Relaxed structures from a DFT study of Be on Ta's site in Ta2O5 (C2/c)

They can include metastable forms and reference structures, such as a clean host or a free molecule. Learned potentials proposed many of the starting structures, and made any amorphous part.

A periodic cell (BeO120Ta47, charge +1), relaxed in r2SCAN:
168
Lattice="-12.8228 0 -0.0563 -3.7247 7.3006 -10.7666 -3.7247 -7.3006 -10.7666" pbc="T T T"
O -17.735 -0.218 -20.826
O -7.74 0.525 -20.043
O -10.555 -0.36 -19.546
Be -19.326 1.152 -19.389
O -13.076 0.298 -19.057
O -15.979 -0.323 -18.717
O -12.063 -2.077 -18.181
O -18.553 0.374 -18.152
Ta -10.233 -1.182 -17.594
Ta -16.701 1.161 -17.613
O -14.924 1.93 -17.636
O -8.454 -0.499 -17.469
Ta -13.128 1.293 -17.509
Ta -6.685 -1.221 -17.395
O -17.65 -2.086 -16.886
O -11.265 0.364 -16.882
O -17.644 2.768 -16.919
O -13.79 -0.239 -16.415
O -7.337 -2.725 -16.284
O -7.338 2.176 -16.294
O -10.235 2.739 -16.053
O -10.232 -2.156 -16.025
O -16.629 0.266 -16.036
O -12.745 -2.744 -15.509
O -12.766 2.098 -15.539
O -6.319 -0.36 -15.443
Ta -10.884 1.255 -14.978
Ta -17.315 3.64 -14.96
Ta -10.899 -3.657 -14.927
Ta -17.324 -1.257 -14.917
Ta -13.769 -1.172 -14.853
O -15.532 2.935 -14.874
O -9.128 -4.371 -14.816
O -15.523 -1.93 -14.848
O -9.129 0.516 -14.835
Ta -13.761 3.634 -14.785
Ta -7.342 -3.702 -14.724
Ta -7.341 1.206 -14.736
O -11.905 -0.328 -14.201
O -5.49 2.086 -14.159
O -11.933 4.541 -14.188
O -5.482 -2.803 -14.142
O -14.406 0.305 -13.692
O -14.45 5.157 -13.66
O -14.446 -4.641 -13.577
O -7.988 -2.165 -13.629
O -8.003 2.704 -13.613
O -17.303 -5.156 -13.385
O -10.912 -2.67 -13.355
O -17.299 -0.282 -13.359
O -10.927 2.186 -13.379
O -17.288 4.603 -13.386
O -13.418 -2.016 -12.892
O -6.98 -4.525 -12.787
O -6.976 0.354 -12.787
O -13.424 2.805 -12.826
O -6.987 5.219 -12.789
Ta -11.541 -6.112 -12.262
Ta -11.475 -1.081 -12.327
O -9.789 -5.361 -12.162
Ta -5.135 -3.667 -12.198
Ta -14.297 -3.47 -12.161
Ta -5.15 1.254 -12.21
O -16.191 1.948 -12.178
Ta -11.577 3.687 -12.249
O -9.796 4.377 -12.152
Ta -5.142 6.101 -12.213
O -16.154 -3.035 -12.11
Ta -7.951 -1.213 -12.057
O -9.736 -0.436 -12.148
Ta -14.42 1.242 -12.098
Ta -8.013 3.68 -12.051
Ta -14.436 6.12 -12.118
Ta -8.005 -6.067 -12.034
O -12.681 -4.551 -11.52
O -6.148 -2.091 -11.479
O -12.561 0.369 -11.537
O -6.164 2.787 -11.472
O -12.593 5.247 -11.474
O -8.688 -2.678 -10.957
O -15.058 -0.3 -10.999
O -8.67 7.018 -10.953
O -8.675 2.18 -10.932
O -15.064 4.707 -10.903
O -11.531 -7.039 -10.667
O -11.61 -2.135 -10.744
O -11.578 2.717 -10.681
O -5.132 -4.615 -10.628
O -5.146 0.283 -10.637
O -5.143 5.142 -10.641
O -14.147 -2.885 -10.18
O -14.083 2.096 -10.155
O -7.689 -5.193 -10.136
O -7.652 -0.337 -10.109
O -7.649 4.526 -10.108
O -14.231 -6.081 -9.801
Ta -12.195 -3.599 -9.682
Ta -12.24 1.209 -9.563
Ta -5.706 -6.151 -9.522
O -10.464 -4.358 -9.531
Ta -5.822 -1.207 -9.523
O -10.462 0.505 -9.483
Ta -5.816 3.644 -9.517
Ta -12.15 6.037 -9.533
Ta -8.664 -3.677 -9.402
O -4.051 -1.937 -9.448
Ta -15.108 -1.235 -9.406
Ta -8.683 1.204 -9.37
O -4.034 2.94 -9.45
Ta -15.086 3.646 -9.383
O -10.408 5.34 -9.431
Ta -8.624 6.088 -9.363
O -13.195 -5.415 -8.999
O -13.247 -0.367 -8.86
O -6.849 -2.764 -8.805
O -6.838 2.095 -8.784
O -13.236 4.528 -8.82
O -9.364 -2.154 -8.278
O -2.938 0.269 -8.254
O -2.938 -4.64 -8.193
O -9.352 2.702 -8.248
O -2.944 5.116 -8.194
O -5.864 -5.129 -7.96
O -12.308 -2.771 -8.045
O -12.244 2.165 -7.993
O -5.822 -0.263 -7.945
O -5.828 4.604 -7.946
O -14.757 -2.085 -7.489
O -14.744 2.776 -7.46
O -8.373 -4.487 -7.446
O -8.335 0.355 -7.427
Ta -6.471 -3.623 -6.893
Ta -12.916 -1.216 -6.899
Ta -12.911 3.674 -6.865
O -4.72 -2.911 -6.764
O -11.144 -0.518 -6.823
Ta -6.5 1.249 -6.843
O -4.715 1.94 -6.756
O -11.137 4.381 -6.778
Ta -2.933 -3.645 -6.691
Ta -9.356 -1.204 -6.713
Ta -2.944 1.225 -6.666
Ta -9.359 3.681 -6.689
O -13.918 0.33 -6.155
O -7.52 -2.073 -6.112
O -7.52 2.793 -6.09
O -10.033 -2.692 -5.579
O -3.607 -0.272 -5.552
O -10.033 2.197 -5.547
O -12.908 -2.178 -5.333
O -6.503 0.284 -5.271
O -12.91 2.697 -5.305
O -2.588 -2.774 -4.697
O -9.019 -0.329 -4.742
O -2.594 2.072 -4.721
Ta -7.17 -1.244 -4.197
Ta -13.573 1.185 -4.195
O -5.397 -1.932 -4.068
O -11.797 0.484 -4.107
Ta -3.611 -1.234 -3.974
Ta -10.028 1.2 -4.001
O -1.766 -0.351 -3.399
O -8.196 2.107 -3.405
O -4.26 0.272 -2.849
O -7.18 -0.274 -2.6
O -9.681 0.353 -2.043
O -12.476 -0.453 -1.408
O -2.424 0.349 -0.681

A periodic cell (BeO120Ta47, charge +3), relaxed in r2SCAN:
168
Lattice="-12.8228 0 -0.0563 -3.7247 7.3006 -10.7666 -3.7247 -7.3006 -10.7666" pbc="T T T"
O -18.024 -0.327 -20.844
O -7.736 0.354 -20.081
Be -19.233 -0.343 -19.685
O -10.556 -0.342 -19.536
O -13.091 0.308 -19.065
O -16.027 -0.267 -18.806
O -12.064 -2.069 -18.177
O -18.559 0.276 -18.197
Ta -16.773 1.13 -17.655
Ta -10.23 -1.171 -17.582
O -14.966 1.907 -17.635
Ta -13.169 1.302 -17.523
O -8.447 -0.513 -17.419
Ta -6.701 -1.261 -17.24
O -11.254 0.372 -16.884
O -17.714 2.775 -16.91
O -17.653 -2.107 -16.846
O -13.78 -0.23 -16.425
O -7.335 2.154 -16.36
O -7.353 -2.803 -16.293
O -16.661 0.258 -16.055
O -10.206 2.756 -16.054
O -10.226 -2.156 -16.012
O -12.736 2.09 -15.562
O -12.735 -2.734 -15.498
O -6.331 -0.356 -15.443
Ta -10.866 1.257 -15.001
Ta -10.891 -3.637 -14.914
Ta -17.278 -1.261 -14.898
Ta -13.743 -1.155 -14.853
O -15.468 2.874 -14.86
Ta -17.187 3.598 -14.922
O -9.124 -4.366 -14.766
O -15.498 -1.93 -14.833
O -9.107 0.527 -14.84
Ta -13.686 3.63 -14.807
Ta -7.338 -3.719 -14.657
Ta -7.341 1.241 -14.73
O -11.895 -0.307 -14.212
O -5.475 2.103 -14.182
O -11.928 4.547 -14.19
O -5.471 -2.791 -14.12
O -14.403 0.319 -13.692
O -14.489 5.126 -13.742
O -7.972 -2.142 -13.632
O -7.985 2.737 -13.635
O -14.417 -4.64 -13.537
O -17.29 -5.136 -13.366
O -17.286 -0.263 -13.356
O -10.913 2.185 -13.388
O -17.292 4.598 -13.39
O -10.902 -2.641 -13.346
O -13.394 -1.983 -12.893
O -6.966 0.377 -12.812
O -13.404 2.813 -12.828
O -7.004 5.261 -12.79
O -6.97 -4.506 -12.748
Ta -11.569 -6.08 -12.264
Ta -11.45 -1.037 -12.337
Ta -5.096 -3.651 -12.171
O -9.707 -0.405 -12.159
Ta -5.14 1.268 -12.208
O -16.191 1.977 -12.187
Ta -11.556 3.665 -12.249
O -9.785 4.384 -12.153
Ta -14.448 6.044 -12.181
Ta -5.149 6.113 -12.209
O -9.815 -5.349 -12.078
Ta -14.262 -3.429 -12.146
O -16.126 -3.011 -12.091
Ta -7.929 -1.194 -12.053
Ta -14.42 1.26 -12.106
Ta -8.006 3.693 -12.043
Ta -8.022 -5.998 -11.909
O -12.636 -4.481 -11.486
O -6.131 -2.079 -11.468
O -12.562 0.402 -11.525
O -6.161 2.802 -11.476
O -12.597 5.236 -11.488
O -8.671 -2.666 -10.96
O -15.064 -0.248 -10.98
O -15.074 4.633 -10.958
O -8.673 2.19 -10.938
O -8.673 7.027 -10.943
O -11.667 -7.027 -10.663
O -11.551 -2.043 -10.733
O -11.567 2.731 -10.662
O -5.071 -4.631 -10.609
O -5.134 0.308 -10.631
O -5.14 5.142 -10.646
O -14.307 -6.178 -10.526
O -14.09 -2.786 -10.185
O -7.662 -5.169 -10.104
O -7.638 -0.321 -10.108
O -14.092 2.13 -10.14
O -7.647 4.539 -10.113
Ta -12.133 -3.485 -9.648
Ta -12.228 1.216 -9.559
Ta -12.126 6.014 -9.578
Ta -5.636 -6.173 -9.516
O -14.547 -5.353 -9.492
O -10.441 -4.326 -9.49
O -4.037 -1.928 -9.453
Ta -5.801 -1.182 -9.518
O -10.457 0.521 -9.457
Ta -5.81 3.658 -9.508
Ta -8.651 -3.619 -9.377
Ta -15.104 -1.199 -9.399
Ta -8.67 1.223 -9.368
O -4.021 2.988 -9.388
Ta -15.059 3.654 -9.382
O -10.403 5.342 -9.427
Ta -8.601 6.097 -9.342
O -13.282 -5.057 -8.805
O -6.824 -2.753 -8.799
O -13.248 -0.343 -8.813
O -6.834 2.108 -8.78
O -13.245 4.548 -8.816
O -9.342 -2.114 -8.275
O -2.887 5.389 -8.307
O -2.926 0.275 -8.214
O -9.345 2.71 -8.239
O -5.784 -5.141 -7.954
O -12.204 -2.649 -8.013
O -12.267 2.178 -7.987
O -5.808 -0.25 -7.935
O -5.826 4.625 -7.944
O -14.769 -2.171 -7.51
O -8.335 -4.486 -7.44
O -8.321 0.369 -7.419
O -14.78 2.844 -7.446
Ta -6.465 -3.646 -6.91
Ta -12.872 -1.171 -6.879
Ta -12.898 3.676 -6.853
O -4.65 -2.97 -6.828
Ta -6.494 1.263 -6.836
O -11.133 4.393 -6.771
Ta -9.318 -1.184 -6.688
O -11.12 -0.487 -6.743
O -4.712 1.953 -6.736
Ta -9.354 3.682 -6.676
Ta -2.941 1.255 -6.64
Ta -2.893 -3.456 -6.319
O -7.488 -2.068 -6.111
O -13.92 0.344 -6.134
O -7.516 2.802 -6.073
O -10.005 -2.712 -5.607
O -3.607 -0.252 -5.528
O -10.032 2.208 -5.529
O -12.954 -2.205 -5.335
O -6.493 0.302 -5.256
O -12.9 2.699 -5.294
O -9.004 -0.323 -4.732
O -2.588 2.078 -4.693
O -2.648 -2.722 -4.644
Ta -7.166 -1.212 -4.181
Ta -13.56 1.206 -4.177
O -5.391 -1.906 -4.051
O -11.797 0.484 -4.092
Ta -10.035 1.213 -3.983
Ta -3.691 -1.04 -3.852
O -1.782 -0.325 -3.374
O -8.194 2.116 -3.372
O -4.326 0.4 -2.826
O -7.167 -0.253 -2.578
O -9.685 0.301 -2.054
O -12.471 -0.489 -1.444
O -2.429 0.359 -0.668

A periodic cell (BeO120Ta47, charge -2, atomic moments summing to 0.8 μB), relaxed in r2SCAN:
168
Lattice="-12.8228 0 -0.0563 -3.7247 7.3006 -10.7666 -3.7247 -7.3006 -10.7666" pbc="T T T"
O -7.774 0.639 -20.229
O -10.556 -0.374 -19.551
O -13.094 0.241 -19.012
O -15.944 -0.335 -18.734
O -12.062 -2.104 -18.181
O -18.456 0.303 -18.05
Ta -16.734 1.193 -17.727
Ta -10.228 -1.199 -17.6
O -8.464 -0.486 -17.518
O -14.882 1.873 -17.492
Ta -6.677 -1.167 -17.437
Ta -13.137 1.217 -17.428
O -17.663 -2.117 -16.885
O -11.234 0.325 -16.866
O -17.666 2.779 -16.886
O -7.352 -2.706 -16.306
O -13.726 -0.31 -16.3
O -7.34 2.137 -16.315
O -10.228 -2.184 -16.035
O -16.635 0.267 -16.046
O -10.238 2.684 -16.03
O -12.738 -2.815 -15.495
O -12.744 2.063 -15.501
O -6.353 -0.375 -15.44
Ta -17.287 -1.193 -14.978
Ta -17.333 3.618 -14.965
Ta -10.886 -3.681 -14.914
O -15.54 -1.976 -14.853
Ta -10.903 1.165 -14.926
O -15.55 2.919 -14.853
O -9.115 -4.386 -14.821
O -9.122 0.473 -14.831
Ta -13.77 3.603 -14.77
Ta -7.334 -3.645 -14.74
Ta -13.763 -1.286 -14.719
Ta -7.348 1.182 -14.741
O -5.515 -2.778 -14.153
O -11.921 -0.361 -14.191
O -5.512 2.073 -14.152
O -11.915 4.494 -14.195
O -14.422 5.101 -13.655
O -14.425 -4.626 -13.631
O -8.032 -2.167 -13.614
O -14.444 0.252 -13.639
O -8.02 2.693 -13.621
O -17.326 -5.138 -13.376
O -17.317 -0.28 -13.365
O -10.903 2.135 -13.358
O -17.334 4.58 -13.381
O -10.888 -2.727 -13.348
O -7.014 -4.525 -12.789
O -13.403 -2.101 -12.813
O -7.014 0.346 -12.778
O -13.416 2.757 -12.824
O -7.012 5.206 -12.788
Ta -11.588 -6.063 -12.238
Ta -5.163 -3.599 -12.222
O -16.219 -2.905 -12.172
Ta -11.627 -1.244 -12.224
O -9.823 -0.503 -12.161
Ta -5.166 1.215 -12.209
O -16.213 1.938 -12.167
Ta -11.568 3.646 -12.245
O -9.791 4.356 -12.154
Ta -5.166 6.087 -12.215
Ta -8.011 -6.061 -12.054
O -9.815 -5.39 -12.127
Ta -14.438 1.222 -12.077
Ta -8.018 3.654 -12.051
Ta -14.444 6.104 -12.102
Ta -14.5 -3.768 -11.967
Ta -8.061 -1.194 -12.046
O -12.572 -4.528 -11.481
O -6.185 -2.07 -11.467
O -12.606 0.343 -11.485
O -6.18 2.772 -11.471
O -12.562 5.167 -11.533
O -15.158 -5.111 -10.912
O -8.687 -2.693 -10.921
O -15.109 -0.266 -10.945
O -8.693 2.157 -10.926
O -15.083 4.664 -10.91
O -8.691 7.023 -10.936
O -11.674 -7.053 -10.653
O -11.546 -2.152 -10.653
O -11.567 2.688 -10.665
O -5.202 -4.564 -10.648
O -5.169 0.271 -10.627
O -5.156 5.132 -10.637
O -14.012 6.842 -10.183
O -7.707 -5.209 -10.129
O -14.066 -2.766 -10.117
O -7.682 -0.346 -10.095
O -14.091 2.099 -10.134
O -7.661 4.512 -10.105
Be -15.788 -5.537 -9.585
Ta -12.248 1.195 -9.554
Ta -5.79 -6.13 -9.539
O -10.454 -4.369 -9.457
Ta -12.252 -3.695 -9.516
Ta -5.838 -1.249 -9.526
O -4.059 2.916 -9.451
Ta -5.847 3.629 -9.522
O -10.423 5.311 -9.481
Ta -12.201 6.003 -9.534
Ta -8.686 -3.69 -9.358
O -4.057 -1.941 -9.425
Ta -15.098 -1.244 -9.38
O -10.473 0.488 -9.444
Ta -8.695 1.19 -9.356
Ta -15.12 3.623 -9.363
Ta -8.67 6.079 -9.359
O -6.85 -2.779 -8.777
O -13.273 -0.334 -8.802
O -6.851 2.08 -8.782
O -13.254 4.5 -8.809
O -13.088 -5.168 -8.71
O -2.957 -4.579 -8.292
O -9.358 -2.158 -8.242
O -2.954 0.263 -8.21
O -9.359 2.696 -8.242
O -2.95 5.126 -8.223
O -5.869 -5.139 -7.956
O -12.216 -2.657 -7.976
O -5.838 -0.274 -7.955
O -12.256 2.162 -7.981
O -5.828 4.579 -7.95
O -14.762 2.775 -7.452
O -8.374 -4.535 -7.412
O -14.751 -2.095 -7.445
O -8.345 0.343 -7.412
Ta -12.906 -1.207 -6.86
Ta -6.493 -3.665 -6.842
Ta -6.504 1.22 -6.833
Ta -12.917 3.662 -6.847
O -11.138 4.363 -6.773
Ta -2.933 -3.699 -6.723
O -4.721 -2.961 -6.738
Ta -9.358 -1.212 -6.671
O -11.134 -0.485 -6.746
O -4.729 1.935 -6.744
Ta -9.356 3.666 -6.673
Ta -2.954 1.221 -6.637
O -7.526 -2.096 -6.095
O -13.941 0.347 -6.122
O -7.523 2.763 -6.098
O -10.04 -2.718 -5.565
O -10.037 2.153 -5.571
O -3.634 -0.275 -5.536
O -12.922 -2.163 -5.285
O -6.507 0.26 -5.262
O -12.91 2.686 -5.289
O -2.615 -2.786 -4.696
O -9.02 -0.351 -4.718
O -2.603 2.084 -4.706
Ta -13.6 1.188 -4.17
O -5.412 -1.95 -4.061
Ta -7.196 -1.249 -4.149
O -11.821 0.48 -4.087
Ta -3.633 -1.264 -3.976
Ta -10.056 1.213 -3.989
O -1.793 -0.357 -3.388
O -8.19 2.066 -3.399
O -4.29 0.254 -2.847
O -7.192 -0.288 -2.572
O -9.699 0.332 -2.046
O -12.494 -0.506 -1.455
O -2.463 0.338 -0.708

A periodic cell (BeO120Ta47, atomic moments summing to 0.9 μB), relaxed in r2SCAN:
168
Lattice="-12.8228 0 -0.0563 -3.7247 7.3006 -10.7666 -3.7247 -7.3006 -10.7666" pbc="T T T"
O -7.733 0.547 -20.058
O -10.555 -0.352 -19.541
Be -19.321 1.204 -19.409
O -13.081 0.304 -19.043
O -16.051 -0.237 -18.771
O -12.087 -2.078 -18.196
O -18.566 0.407 -18.166
Ta -10.248 -1.169 -17.625
Ta -16.713 1.191 -17.594
O -14.935 1.95 -17.63
O -8.461 -0.503 -17.491
Ta -13.138 1.313 -17.498
Ta -6.685 -1.206 -17.431
O -17.652 -2.068 -16.906
O -11.277 0.371 -16.9
O -17.667 2.792 -16.904
O -13.809 -0.233 -16.416
O -7.326 -2.707 -16.29
O -7.353 2.21 -16.265
O -10.223 2.753 -16.06
O -10.255 -2.144 -16.044
O -16.632 0.282 -16.03
O -12.757 -2.738 -15.515
O -6.323 -0.348 -15.46
O -12.758 2.103 -15.549
Ta -10.9 1.274 -15.007
Ta -17.312 3.645 -14.95
Ta -10.902 -3.642 -14.937
O -15.543 -1.931 -14.862
Ta -17.343 -1.249 -14.928
Ta -13.791 -1.176 -14.859
O -9.136 0.515 -14.868
O -15.536 2.935 -14.876
O -9.13 -4.352 -14.825
Ta -13.778 3.683 -14.756
Ta -7.342 -3.686 -14.728
Ta -7.359 1.205 -14.735
O -11.92 -0.324 -14.23
O -5.487 2.09 -14.155
O -11.882 4.51 -14.215
O -5.484 -2.795 -14.145
O -14.42 0.292 -13.69
O -14.435 -4.639 -13.551
O -7.987 -2.151 -13.63
O -7.999 2.696 -13.601
O -14.384 5.136 -13.649
O -17.298 -5.142 -13.383
O -10.906 -2.65 -13.364
O -17.304 -0.282 -13.365
O -10.901 2.146 -13.385
O -17.293 4.607 -13.378
O -13.417 -2.018 -12.894
O -6.981 -4.512 -12.787
O -6.973 0.356 -12.79
O -13.396 2.769 -12.839
O -6.988 5.228 -12.784
Ta -11.46 -1.034 -12.38
Ta -11.553 -6.097 -12.261
Ta -11.548 3.663 -12.251
O -9.791 -5.346 -12.168
Ta -5.132 -3.667 -12.188
O -9.721 -0.407 -12.177
Ta -5.147 1.262 -12.22
O -16.189 1.944 -12.185
O -9.774 4.372 -12.164
Ta -5.147 6.109 -12.207
Ta -14.28 -3.468 -12.136
O -16.142 -3.046 -12.081
Ta -7.945 -1.207 -12.054
Ta -14.413 1.244 -12.104
Ta -8.018 -6.056 -12.021
Ta -8.002 3.685 -12.042
Ta -14.441 6.133 -12.025
O -12.632 -4.497 -11.5
O -6.142 -2.08 -11.48
O -12.563 0.372 -11.546
O -6.159 2.788 -11.468
O -12.535 5.172 -11.55
O -8.688 -2.667 -10.959
O -15.066 -0.289 -10.996
O -15.117 4.54 -11.01
O -8.674 2.177 -10.928
O -8.672 7.039 -10.946
O -11.548 -2.049 -10.759
O -11.547 -7.002 -10.67
O -11.553 2.691 -10.677
O -5.149 -4.608 -10.626
O -5.14 0.289 -10.644
O -5.148 5.146 -10.633
O -14.096 -2.815 -10.175
O -13.99 6.778 -10.241
O -7.688 -5.179 -10.134
O -7.648 -0.332 -10.11
O -14.076 2.074 -10.147
O -7.666 4.53 -10.104
O -14.316 -5.574 -9.685
Ta -12.126 -3.48 -9.689
Ta -12.231 1.212 -9.558
Ta -12.311 6.083 -9.583
Ta -5.716 -6.166 -9.512
O -10.45 -4.345 -9.523
Ta -5.81 -1.192 -9.528
O -10.456 0.49 -9.475
Ta -5.83 3.652 -9.515
O -10.463 5.376 -9.496
Ta -8.648 -3.663 -9.397
O -4.045 -1.93 -9.439
Ta -15.102 -1.213 -9.4
Ta -8.684 1.204 -9.367
O -4.059 2.925 -9.425
Ta -15.104 3.627 -9.418
Ta -8.724 6.069 -9.365
O -13.289 -5.149 -8.92
O -6.847 -2.748 -8.81
O -13.25 -0.353 -8.848
O -6.849 2.1 -8.782
O -13.258 4.489 -8.818
O -9.364 -2.134 -8.284
O -2.944 0.281 -8.246
O -9.367 2.698 -8.245
O -2.939 5.127 -8.229
O -3.065 -4.61 -8.125
O -5.869 -5.108 -7.964
O -12.247 -2.701 -8.03
O -5.818 -0.249 -7.951
O -12.236 2.155 -7.981
O -5.839 4.599 -7.938
O -14.742 -2.075 -7.482
O -8.38 -4.471 -7.448
O -8.333 0.361 -7.422
O -14.753 2.772 -7.449
Ta -6.47 -3.607 -6.897
Ta -12.911 -1.19 -6.881
Ta -12.925 3.677 -6.882
O -11.139 -0.49 -6.799
Ta -6.509 1.253 -6.837
O -11.149 4.387 -6.787
Ta -2.958 -3.597 -6.65
O -4.741 -2.856 -6.732
Ta -9.357 -1.202 -6.705
Ta -2.955 1.241 -6.66
O -4.724 1.951 -6.747
Ta -9.376 3.678 -6.686
O -7.521 -2.061 -6.117
O -13.924 0.346 -6.144
O -7.527 2.799 -6.094
O -10.032 -2.687 -5.587
O -3.606 -0.264 -5.546
O -10.039 2.204 -5.533
O -12.909 -2.165 -5.322
O -6.502 0.286 -5.272
O -12.924 2.711 -5.306
O -2.591 -2.754 -4.672
O -9.015 -0.325 -4.737
O -2.603 2.082 -4.715
Ta -7.17 -1.247 -4.183
Ta -13.575 1.202 -4.194
O -5.391 -1.92 -4.058
O -11.803 0.497 -4.106
Ta -3.614 -1.211 -3.958
Ta -10.027 1.195 -3.984
O -1.765 -0.335 -3.388
O -8.199 2.126 -3.415
O -4.263 0.289 -2.844
O -7.175 -0.264 -2.6
O -9.678 0.357 -2.053
O -12.481 -0.463 -1.414
O -2.421 0.358 -0.678

A periodic cell (BeO120Ta47, charge +2, atomic moments summing to 0.9 μB), relaxed in r2SCAN:
168
Lattice="-12.8228 0 -0.0563 -3.7247 7.3006 -10.7666 -3.7247 -7.3006 -10.7666" pbc="T T T"
O -7.698 0.316 -20.096
Be -19.098 -0.365 -19.792
O -10.562 -0.343 -19.519
O -13.093 0.306 -19.015
O -16.03 -0.244 -18.768
O -12.093 -2.072 -18.17
O -18.545 0.269 -18.218
Ta -10.265 -1.158 -17.589
Ta -16.79 1.148 -17.632
O -14.983 1.923 -17.623
Ta -13.188 1.309 -17.473
O -8.471 -0.511 -17.427
Ta -6.722 -1.244 -17.28
O -11.28 0.373 -16.862
O -17.734 2.783 -16.913
O -17.662 -2.098 -16.845
O -13.801 -0.219 -16.371
O -7.348 -2.784 -16.286
O -7.35 2.158 -16.347
O -10.257 -2.149 -16.015
O -16.676 0.283 -16.042
O -10.21 2.749 -16.042
O -12.758 -2.741 -15.487
O -6.348 -0.35 -15.456
O -12.749 2.116 -15.526
Ta -10.908 1.273 -14.975
Ta -10.903 -3.632 -14.908
Ta -17.317 -1.263 -14.9
Ta -17.201 3.6 -14.897
O -9.135 -4.36 -14.774
O -15.53 -1.927 -14.832
Ta -13.771 -1.176 -14.812
O -9.132 0.535 -14.838
O -15.477 2.89 -14.819
Ta -7.35 -3.715 -14.659
Ta -7.369 1.234 -14.721
Ta -13.713 3.697 -14.723
O -11.914 -0.31 -14.191
O -5.488 2.106 -14.169
O -11.898 4.53 -14.171
O -5.487 -2.789 -14.113
O -14.419 0.299 -13.655
O -7.988 -2.149 -13.617
O -7.991 2.732 -13.617
O -14.422 5.144 -13.619
O -14.434 -4.634 -13.539
O -17.297 -5.137 -13.352
O -17.311 -0.261 -13.359
O -10.908 2.176 -13.359
O -17.29 4.601 -13.368
O -10.911 -2.651 -13.333
O -13.409 -2.019 -12.852
O -6.986 0.369 -12.803
O -13.391 2.789 -12.795
O -7.007 5.256 -12.767
O -6.98 -4.506 -12.742
Ta -11.478 -1.048 -12.33
Ta -11.566 -6.071 -12.242
O -9.729 -0.416 -12.156
Ta -5.158 1.262 -12.199
O -16.206 1.964 -12.174
Ta -11.556 3.665 -12.207
Ta -5.154 6.106 -12.186
O -9.803 -5.329 -12.082
Ta -5.122 -3.663 -12.146
Ta -14.303 -3.488 -12.104
O -16.153 -2.995 -12.091
Ta -14.43 1.26 -12.08
O -9.781 4.378 -12.13
Ta -7.954 -1.2 -12.039
Ta -8.008 3.688 -12.019
Ta -14.443 6.128 -12.018
Ta -8.031 -5.999 -11.883
O -12.592 -4.468 -11.488
O -6.149 -2.086 -11.454
O -12.577 0.38 -11.5
O -6.171 2.794 -11.456
O -12.571 5.21 -11.495
O -15.093 -0.244 -10.958
O -15.118 4.537 -10.987
O -8.685 -2.67 -10.938
O -8.68 2.176 -10.923
O -8.688 7.039 -10.918
O -11.517 -2.036 -10.698
O -11.633 -6.997 -10.649
O -15.045 -5.071 -10.582
O -5.099 -4.648 -10.595
O -5.147 0.293 -10.626
O -11.561 2.709 -10.632
O -5.153 5.134 -10.623
O -14.054 -2.724 -10.161
O -7.673 -5.172 -10.085
O -7.651 -0.33 -10.095
O -14.09 2.098 -10.111
O -7.675 4.537 -10.091
O -14.161 6.79 -10.09
Ta -12.137 -3.472 -9.657
Ta -12.283 6.078 -9.573
Ta -5.616 -6.226 -9.492
O -10.456 -4.34 -9.469
Ta -5.814 -1.194 -9.506
Ta -12.235 1.208 -9.531
Ta -5.829 3.655 -9.484
O -10.476 5.39 -9.451
Ta -8.662 -3.638 -9.361
O -4.047 -1.94 -9.435
Ta -15.117 -1.194 -9.379
O -10.463 0.501 -9.436
Ta -8.684 1.214 -9.35
O -4.049 2.97 -9.355
Ta -15.081 3.642 -9.387
O -14.794 -5.207 -9.335
Ta -8.706 6.074 -9.328
O -13.386 -5.052 -8.896
O -6.839 -2.761 -8.786
O -13.257 -0.35 -8.783
O -6.849 2.099 -8.762
O -13.256 4.501 -8.783
O -9.36 -2.132 -8.252
O -2.888 5.358 -8.31
O -2.938 0.275 -8.194
O -9.362 2.704 -8.225
O -12.229 -2.675 -7.996
O -12.262 2.153 -7.952
O -5.764 -5.149 -7.949
O -5.819 -0.253 -7.929
O -5.848 4.614 -7.919
O -14.787 -2.174 -7.49
O -8.341 -4.492 -7.422
O -8.332 0.359 -7.402
O -14.788 2.822 -7.416
Ta -6.473 -3.67 -6.902
Ta -12.878 -1.183 -6.865
Ta -12.916 3.678 -6.851
O -4.668 -2.959 -6.808
Ta -6.506 1.258 -6.819
O -11.146 4.387 -6.754
Ta -9.319 -1.204 -6.668
O -11.128 -0.503 -6.728
O -4.723 1.943 -6.713
Ta -9.373 3.674 -6.659
Ta -2.949 1.253 -6.618
Ta -2.918 -3.444 -6.295
O -7.499 -2.08 -6.097
O -13.928 0.331 -6.112
O -7.529 2.795 -6.066
O -10.025 -2.695 -5.559
O -3.611 -0.263 -5.506
O -10.044 2.194 -5.514
O -12.964 -2.213 -5.316
O -12.917 2.696 -5.28
O -6.499 0.287 -5.248
O -9.007 -0.329 -4.708
O -2.603 2.073 -4.672
O -2.656 -2.725 -4.617
Ta -7.162 -1.225 -4.157
Ta -13.561 1.208 -4.164
O -11.799 0.48 -4.069
O -5.388 -1.911 -4.023
Ta -10.029 1.198 -3.965
Ta -3.692 -1.037 -3.826
O -8.202 2.118 -3.38
O -1.783 -0.329 -3.349
O -4.329 0.399 -2.805
O -7.174 -0.248 -2.571
O -9.693 0.356 -2.008
O -12.483 -0.474 -1.393
O -2.427 0.349 -0.644
